Relaxed structures: Pm-3m NbRh3(100) on Fm-3m TaN(100)

5 cells of NbRh3(100) on 8 of TaN(100), with [02-1] along [001]; the film is strained by +1.7% and +1.7% in the plane and −1.5% along its normal. The learned potential PET-MAD placed the film on the substrate, for up to three pairs of terminations. DFT then relaxed up to 6 Å on each side of the interface, with the rest of the substrate held and the rest of the film rigid, and the same atoms of each slab alone.

The interface (48 N, 15 Nb, 45 Rh and 48 Ta atoms), relaxed in r2SCAN+rVV10:
156
Lattice="6.2063 6.2063 0 -6.2063 6.2063 0 0 0 38.4" pbc="T T F"
N -0.277 3.003 7.616
N 2.826 3.003 7.616
N -3.381 6.106 7.616
N -0.277 6.106 7.616
N 2.826 6.106 7.616
N 5.929 6.106 7.616
N -0.277 9.209 7.616
N 2.826 9.209 7.616
Ta 1.272 1.448 7.977
Ta -1.831 4.551 7.977
Ta 1.272 4.551 7.977
Ta 4.376 4.551 7.977
Ta -1.831 7.654 7.977
Ta 1.272 7.654 7.977
Ta 4.376 7.654 7.977
Ta 1.272 10.757 7.977
Ta -0.238 3.025 9.902
Ta 2.865 3.025 9.902
Ta -3.341 6.128 9.902
Ta -0.238 6.128 9.902
Ta 2.865 6.128 9.902
Ta 5.969 6.128 9.902
Ta -0.238 9.231 9.902
Ta 2.865 9.231 9.902
N 1.314 1.476 10.153
N -1.789 4.58 10.153
N 1.314 4.58 10.153
N 4.418 4.579 10.153
N -1.789 7.683 10.153
N 1.314 7.683 10.153
N 4.418 7.683 10.153
N 1.314 10.786 10.153
N -0.301 3.011 12.157
N 2.802 3.011 12.157
N -3.404 6.114 12.157
N -0.301 6.114 12.157
N 2.802 6.114 12.157
N 5.905 6.114 12.157
N -0.301 9.217 12.157
N 2.802 9.217 12.157
Ta 1.259 1.462 12.368
Ta -1.844 4.565 12.368
Ta 1.259 4.565 12.368
Ta 4.362 4.565 12.368
Ta -1.844 7.668 12.368
Ta 1.259 7.668 12.368
Ta 4.362 7.668 12.368
Ta 1.259 10.771 12.368
Ta -0.069 3.003 14.375
N 1.261 4.795 14.443
Ta -3.363 5.911 14.392
Ta 3.026 6.094 14.43
Ta 5.725 6.127 14.447
Ta -0.286 6.317 14.445
N -4.911 7.43 14.439
N 1.516 7.636 14.43
N -2.055 7.685 14.436
N 4.363 7.901 14.425
Ta -0.245 9.018 14.404
N 1.042 10.787 14.436
Ta 2.651 3.019 14.524
N -1.593 4.539 14.462
Ta 2.818 9.398 14.512
N -1.799 10.528 14.458
Ta 1.291 1.545 16.542
Ta 1.335 4.463 16.549
Ta 4.398 7.605 16.535
Ta -1.76 7.659 16.543
Ta 1.236 7.727 16.549
Ta 1.362 10.7 16.546
Ta -1.929 4.549 16.555
Ta 4.299 4.597 16.56
N -0.299 3.025 16.685
N -3.397 6.137 16.686
N -0.251 6.086 16.66
N 2.786 6.145 16.712
N 5.95 6.073 16.67
N -0.308 9.253 16.695
N 2.88 2.963 16.833
N 2.872 9.159 16.798
N 1.245 1.461 18.64
N 4.368 7.584 18.641
N 1.211 7.697 18.647
N 1.322 10.793 18.649
N -1.754 4.529 18.673
N 4.425 4.521 18.723
N 1.298 4.585 18.661
N -1.831 7.608 18.657
Ta -0.221 3.012 19.127
Ta -3.384 6.063 19.131
Ta -0.293 6.139 19.142
Ta 2.778 6.087 19.136
Ta 5.95 6.157 19.136
Ta -0.211 9.274 19.203
Ta 2.869 2.918 19.259
Ta 2.91 9.157 19.292
Rh 3.753 4.685 21.164
Rh -1.2 2.297 21.299
Rh 1.286 3.468 21.309
Rh -2.551 4.751 21.257
Rh -1.221 8.408 21.335
Rh -3.697 7.209 21.36
Rh 2.568 7.2 21.354
Rh 1.248 9.609 21.351
Rh 0.051 12.116 21.442
Rh 0.069 5.947 21.452
Rh 0.653 1.636 23.177
Nb -0.626 4.043 23.196
Nb -4.232 5.29 23.2
Rh 1.971 5.293 23.176
Rh -1.845 6.559 23.191
Nb 4.36 6.57 23.197
Nb 0.676 7.86 23.205
Nb -3.064 9.082 23.207
Rh 3.165 9.059 23.221
Rh -0.629 10.256 23.194
Rh -1.198 2.212 25.122
Rh 1.289 3.459 25.117
Rh -2.433 4.705 25.127
Rh 3.768 4.699 25.126
Rh 0.051 5.938 25.099
Rh -3.684 7.196 25.116
Rh 2.522 7.187 25.119
Rh -1.211 8.418 25.119
Rh 1.276 9.67 25.122
Rh 0.045 12.15 25.097
Rh 0.667 1.597 27.009
Nb -0.58 4.082 26.963
Nb -4.304 5.323 26.963
Rh 1.908 5.321 27.009
Rh -1.816 6.562 27.009
Nb 4.385 6.565 26.963
Nb 0.661 7.806 26.963
Nb -3.063 9.047 26.963
Rh 3.149 9.045 27.009
Rh -0.575 10.286 27.009
Rh -1.197 2.216 28.931
Rh 1.283 3.459 28.93
Rh -2.441 4.7 28.93
Rh 3.768 4.699 28.931
Rh 0.044 5.94 28.931
Rh -3.68 7.181 28.931
Rh 2.524 7.183 28.93
Rh -1.2 8.424 28.93
Rh 1.285 9.664 28.931
Rh 0.041 12.148 28.93
Nb -0.579 4.083 30.678
Nb -4.303 5.324 30.678
Nb 4.386 6.566 30.678
Nb 0.662 7.807 30.678
Nb -3.062 9.048 30.678
Rh 0.668 1.594 30.762
Rh 1.909 5.318 30.762
Rh -1.815 6.559 30.762
Rh 3.15 9.041 30.762
Rh -0.573 10.283 30.762

The strained slab of Pm-3m NbRh3(100) alone (15 Nb and 45 Rh atoms), relaxed in r2SCAN+rVV10:
60
Lattice="6.2063 6.2063 0 -6.2063 6.2063 0 0 0 22.4" pbc="T T F"
Rh -1.201 2.208 6.509
Rh 1.281 3.45 6.509
Rh -2.443 4.691 6.509
Rh 3.764 4.691 6.509
Rh 0.04 5.932 6.509
Rh -3.684 7.173 6.509
Rh 2.522 7.173 6.509
Rh -1.202 8.415 6.509
Rh 1.281 9.656 6.509
Rh 0.04 12.138 6.509
Nb -0.581 4.07 8.203
Nb -4.305 5.312 8.203
Nb 4.384 6.553 8.203
Nb 0.66 7.794 8.203
Nb -3.064 9.035 8.204
Rh 0.66 1.588 8.318
Rh 1.902 5.311 8.318
Rh -1.822 6.553 8.318
Rh 3.143 9.035 8.318
Rh -0.581 10.277 8.318
Rh -1.201 2.208 10.216
Rh 1.281 3.449 10.216
Rh -2.443 4.691 10.216
Rh 3.764 4.691 10.216
Rh 0.04 5.932 10.216
Rh -3.683 7.173 10.216
Rh 2.522 7.173 10.216
Rh -1.202 8.415 10.216
Rh 1.282 9.655 10.216
Rh 0.04 12.138 10.216
Nb -0.584 4.072 12.049
Nb -4.307 5.313 12.049
Nb 4.382 6.554 12.049
Nb 0.658 7.795 12.049
Nb -3.066 9.037 12.049
Rh 0.663 1.587 12.095
Rh 1.904 5.31 12.095
Rh -1.819 6.552 12.095
Rh 3.146 9.034 12.095
Rh -0.578 10.275 12.095
Rh -1.201 2.205 14.017
Rh 1.279 3.448 14.016
Rh -2.445 4.689 14.016
Rh 3.764 4.688 14.017
Rh 0.041 5.929 14.017
Rh -3.683 7.17 14.017
Rh 2.52 7.172 14.016
Rh -1.203 8.413 14.016
Rh 1.282 9.653 14.017
Rh 0.038 12.137 14.016
Rh 0.664 1.583 15.848
Nb -0.583 4.072 15.764
Nb -4.306 5.314 15.764
Rh 1.906 5.307 15.848
Rh -1.818 6.548 15.848
Nb 4.383 6.555 15.764
Nb 0.659 7.796 15.764
Nb -3.065 9.037 15.764
Rh 3.147 9.031 15.848
Rh -0.577 10.272 15.848

The interface (48 N, 15 Nb, 45 Rh and 48 Ta atoms), relaxed in r2SCAN+rVV10:
156
Lattice="6.2063 6.2063 0 -6.2063 6.2063 0 0 0 36" pbc="T T F"
N -0.277 3.003 6.521
N 2.826 3.003 6.521
N -3.381 6.106 6.521
N -0.277 6.106 6.521
N 2.826 6.106 6.521
N 5.929 6.106 6.521
N -0.277 9.209 6.521
N 2.826 9.209 6.521
Ta 1.272 1.448 6.882
Ta -1.831 4.551 6.882
Ta 1.272 4.551 6.882
Ta 4.376 4.551 6.882
Ta -1.831 7.654 6.882
Ta 1.272 7.654 6.882
Ta 4.376 7.654 6.882
Ta 1.272 10.757 6.882
Ta -0.238 3.025 8.807
Ta 2.865 3.025 8.807
Ta -3.341 6.128 8.807
Ta -0.238 6.128 8.807
Ta 2.865 6.128 8.807
Ta 5.969 6.128 8.807
Ta -0.238 9.231 8.807
Ta 2.865 9.231 8.807
N 1.314 1.476 9.059
N -1.789 4.58 9.059
N 1.314 4.58 9.059
N 4.418 4.579 9.059
N -1.789 7.683 9.059
N 1.314 7.683 9.059
N 4.418 7.683 9.059
N 1.314 10.786 9.059
N -0.301 3.011 11.062
N 2.802 3.011 11.062
N -3.404 6.114 11.062
N -0.301 6.114 11.062
N 2.802 6.114 11.062
N 5.905 6.114 11.062
N -0.301 9.217 11.062
N 2.802 9.217 11.062
Ta 1.259 1.462 11.273
Ta -1.844 4.565 11.273
Ta 1.259 4.565 11.273
Ta 4.362 4.565 11.273
Ta -1.844 7.668 11.273
Ta 1.259 7.668 11.273
Ta 4.362 7.668 11.273
Ta 1.259 10.771 11.273
Ta 2.748 3.018 13.284
Ta -0.107 3.106 13.294
N 1.356 4.774 13.327
Ta -3.267 6.209 13.256
Ta -0.392 6.151 13.258
Ta 3.024 6.176 13.326
Ta 5.75 6.183 13.333
Ta -0.123 9.208 13.289
Ta 2.657 9.3 13.31
N 1.229 11.006 13.327
N 4.382 7.946 13.357
N 1.244 1.383 13.528
N 4.402 4.434 13.49
N -1.845 4.511 13.512
N 1.317 7.546 13.511
N -1.796 7.796 13.563
Ta 1.247 4.497 15.428
Ta 4.392 7.585 15.42
Ta 1.287 10.654 15.418
N -0.256 2.947 15.532
N 2.828 2.997 15.513
N -3.376 6.083 15.482
N -0.249 6.133 15.482
N 2.774 6.117 15.537
N 5.955 6.053 15.546
N -0.314 9.212 15.513
N 2.912 9.225 15.53
Ta 4.377 4.556 15.736
Ta 1.261 7.682 15.733
Ta 1.317 1.44 15.769
Ta -1.799 4.594 15.756
Ta -1.821 7.651 15.77
N 1.285 4.575 17.477
N 1.296 10.775 17.471
N 4.403 7.681 17.639
Ta -0.023 0.137 17.805
Ta 2.871 3.068 17.78
Ta -0.49 3.272 17.792
Ta 3.07 5.894 17.788
Ta -0.31 6.082 17.772
Ta -3.401 6.171 17.771
Ta 2.603 8.999 17.782
Ta -0.215 9.196 17.783
N 1.335 7.326 17.934
N 1.229 1.823 17.981
N -2.169 4.523 17.969
N -1.811 7.686 18.045
N -1.466 10.821 17.953
Rh 4.385 7.677 19.772
Nb 0.816 2.554 20.146
Nb -2.898 4.113 20.144
Nb 1.749 6.614 20.139
Nb -0.747 11.254 20.149
Rh 3.042 4.008 20.167
Rh -0.475 5.158 20.165
Rh -4.348 6.338 20.162
Nb -1.815 7.688 20.152
Rh 0.714 9.031 20.167
Rh -0.037 0.823 21.927
Rh -1.165 3.262 21.924
Rh 3.728 5.904 21.928
Rh 2.607 8.339 21.927
Rh 1.285 4.583 22.005
Rh -2.416 5.83 22.001
Rh 0.036 7.086 22.002
Rh -3.673 8.282 22.002
Rh -1.219 9.537 22.006
Rh 1.284 10.79 22.006
Nb 0.656 2.717 23.905
Nb -3.056 3.953 23.906
Rh 3.141 3.975 23.886
Rh -0.571 5.189 23.886
Rh -4.314 6.439 23.886
Nb 1.915 6.447 23.907
Nb -1.818 7.684 23.929
Rh 4.39 7.685 23.884
Rh 0.679 8.931 23.886
Nb -0.581 11.418 23.907
Rh 0.044 0.858 25.77
Rh -1.198 3.341 25.77
Rh 1.285 4.582 25.77
Rh -2.439 5.823 25.77
Rh 3.767 5.824 25.77
Rh 0.044 7.065 25.77
Rh -3.68 8.306 25.77
Rh 2.526 8.305 25.77
Rh -1.197 9.547 25.77
Rh 1.285 10.789 25.77
Nb 0.667 2.721 27.731
Nb -3.057 3.962 27.731
Rh 3.148 3.96 27.677
Rh -0.576 5.202 27.677
Rh -4.3 6.443 27.677
Nb 1.908 6.445 27.731
Nb -1.816 7.686 27.731
Rh 4.389 7.684 27.677
Rh 0.665 8.925 27.677
Nb -0.574 11.41 27.731
Rh 0.047 0.859 29.44
Rh -1.194 3.338 29.441
Rh 1.288 4.583 29.44
Rh -2.435 5.824 29.44
Rh 3.771 5.821 29.441
Rh 0.047 7.062 29.441
Rh -3.677 8.303 29.441
Rh 2.53 8.307 29.44
Rh -1.194 9.548 29.44
Rh 1.288 10.786 29.441

The strained slab of Pm-3m NbRh3(100) alone (15 Nb and 45 Rh atoms), relaxed in r2SCAN+rVV10:
60
Lattice="6.2063 6.2063 0 -6.2063 6.2063 0 0 0 22.4" pbc="T T F"
Rh 3.147 3.976 6.485
Rh -0.577 5.217 6.485
Rh -4.301 6.458 6.485
Rh 4.388 7.7 6.485
Rh 0.664 8.941 6.485
Nb 0.661 2.736 6.662
Nb -3.063 3.978 6.662
Nb 1.902 6.46 6.662
Nb -1.822 7.701 6.662
Nb -0.581 11.425 6.662
Rh 0.042 0.873 8.353
Rh -1.2 3.356 8.353
Rh 1.283 4.597 8.353
Rh -2.441 5.838 8.353
Rh 3.765 5.839 8.353
Rh 0.041 7.08 8.353
Rh -3.682 8.321 8.353
Rh 2.525 8.321 8.353
Rh -1.199 9.562 8.353
Rh 1.283 10.804 8.353
Nb 0.662 2.736 10.348
Nb -3.062 3.977 10.348
Rh 3.145 3.977 10.291
Rh -0.579 5.218 10.291
Rh -4.303 6.459 10.291
Nb 1.903 6.46 10.348
Nb -1.82 7.701 10.348
Rh 4.386 7.7 10.291
Rh 0.662 8.942 10.291
Nb -0.579 11.425 10.348
Rh 0.041 0.873 12.177
Rh -1.2 3.357 12.177
Rh 1.283 4.597 12.177
Rh -2.441 5.838 12.177
Rh 3.765 5.839 12.177
Rh 0.041 7.08 12.177
Rh -3.683 8.322 12.177
Rh 2.524 8.321 12.177
Rh -1.2 9.562 12.177
Rh 1.282 10.804 12.177
Nb 0.664 2.736 14.138
Nb -3.059 3.978 14.138
Rh 3.145 3.976 14.084
Rh -0.578 5.217 14.084
Rh -4.302 6.458 14.084
Nb 1.906 6.46 14.138
Nb -1.818 7.701 14.138
Rh 4.387 7.7 14.084
Rh 0.663 8.941 14.084
Nb -0.577 11.425 14.138
Rh 0.045 0.875 15.847
Rh -1.197 3.354 15.848
Rh 1.286 4.598 15.847
Rh -2.438 5.84 15.847
Rh 3.768 5.836 15.848
Rh 0.044 7.078 15.848
Rh -3.679 8.319 15.848
Rh 2.527 8.322 15.847
Rh -1.197 9.563 15.847
Rh 1.286 10.802 15.848
